Relaxed surfaces of HfScC2 (R-3m)

Miller indices refer to the conventional cell with roughly a = 3.3 Å, c = 16.1 Å. A slab's termination, or an adsorbate's site, needn't be the most stable one. Unless it was free, the lattice is the bulk crystal's, which may come from another functional.

A (10-14) slab (8 C, 4 Hf and 4 Sc atoms), relaxed in r2SCAN:
16
Lattice="3.2918 0 0 0 6.5903 0 0 0 22.0407" pbc="T T F"
C 0 3.349 7.524
Sc 1.646 1.65 7.553
Hf 1.646 4.931 7.597
C 0 6.526 7.557
C 1.646 4.98 9.806
Hf 0 0.004 9.866
C 1.646 1.603 9.88
Sc 0 3.288 9.876
C 0 0.041 12.161
Hf 1.646 1.64 12.175
C 0 3.254 12.235
Sc 1.646 4.946 12.165
Hf 0 3.304 14.444
C 1.646 1.709 14.484
C 1.646 4.885 14.517
Sc 0 6.585 14.488

A (10-14) slab with H added as an adsorbate (16 C, 1 H, 8 Hf and 8 Sc atoms), relaxed in r2SCAN with the first 16 atoms held:
33
Lattice="6.5835 0 0 0 6.5903 0 0 0 22.0407" pbc="T T F"
Sc 1.646 1.65 6.303
Sc 4.938 1.65 6.303
C 0 3.349 6.274
C 3.292 3.349 6.274
Hf 1.646 4.931 6.347
Hf 4.938 4.931 6.347
C 0 6.526 6.307
C 3.292 6.526 6.307
Hf 0 0.004 8.616
Hf 3.292 0.004 8.616
C 1.646 1.603 8.63
C 4.938 1.603 8.63
Sc 0 3.288 8.626
Sc 3.292 3.288 8.626
C 1.646 4.98 8.556
C 4.938 4.98 8.556
C 0.003 0.031 10.917
C 3.289 0.031 10.917
Hf 1.646 1.638 10.926
Hf 4.938 1.63 10.919
Sc 4.938 4.94 10.913
Sc 1.646 4.955 10.938
C 0.008 3.26 10.998
C 3.284 3.26 10.998
Sc 3.317 0.005 13.218
Sc 6.558 0.005 13.218
C 1.646 1.693 13.232
C 4.938 1.696 13.248
Hf 3.319 3.268 13.187
Hf 6.557 3.268 13.187
C 4.938 4.877 13.264
C 1.646 4.913 13.363
H 1.646 5.211 14.449

A (10-14) slab with N added as an adsorbate (16 C, 8 Hf, 1 N and 8 Sc atoms), relaxed in r2SCAN with the first 16 atoms held:
33
Lattice="6.5835 0 0 0 6.5903 0 0 0 22.0407" pbc="T T F"
Sc 1.646 1.65 6.303
Sc 4.938 1.65 6.303
C 0 3.349 6.274
C 3.292 3.349 6.274
Hf 1.646 4.931 6.347
Hf 4.938 4.931 6.347
C 0 6.526 6.307
C 3.292 6.526 6.307
Hf 0 0.004 8.616
Hf 3.292 0.004 8.616
C 1.646 1.603 8.63
C 4.938 1.603 8.63
Sc 0 3.288 8.626
Sc 3.292 3.288 8.626
C 1.646 4.98 8.556
C 4.938 4.98 8.556
Sc 1.646 4.935 10.78
Hf 4.941 1.629 10.873
Sc 4.935 4.94 10.946
C 0.016 0.014 10.96
C 3.27 0.015 10.975
Hf 1.646 1.627 10.964
C 0.013 3.28 11.047
C 3.285 3.264 11.014
C 1.637 1.717 13.238
Hf 3.406 3.176 13.191
Hf 6.513 3.231 13.22
Sc 3.358 0.045 13.266
Sc 6.453 0.104 13.256
C 4.955 1.693 13.291
C 4.911 4.89 13.264
C 2.016 4.571 14.245
N 1.188 5.407 14.383
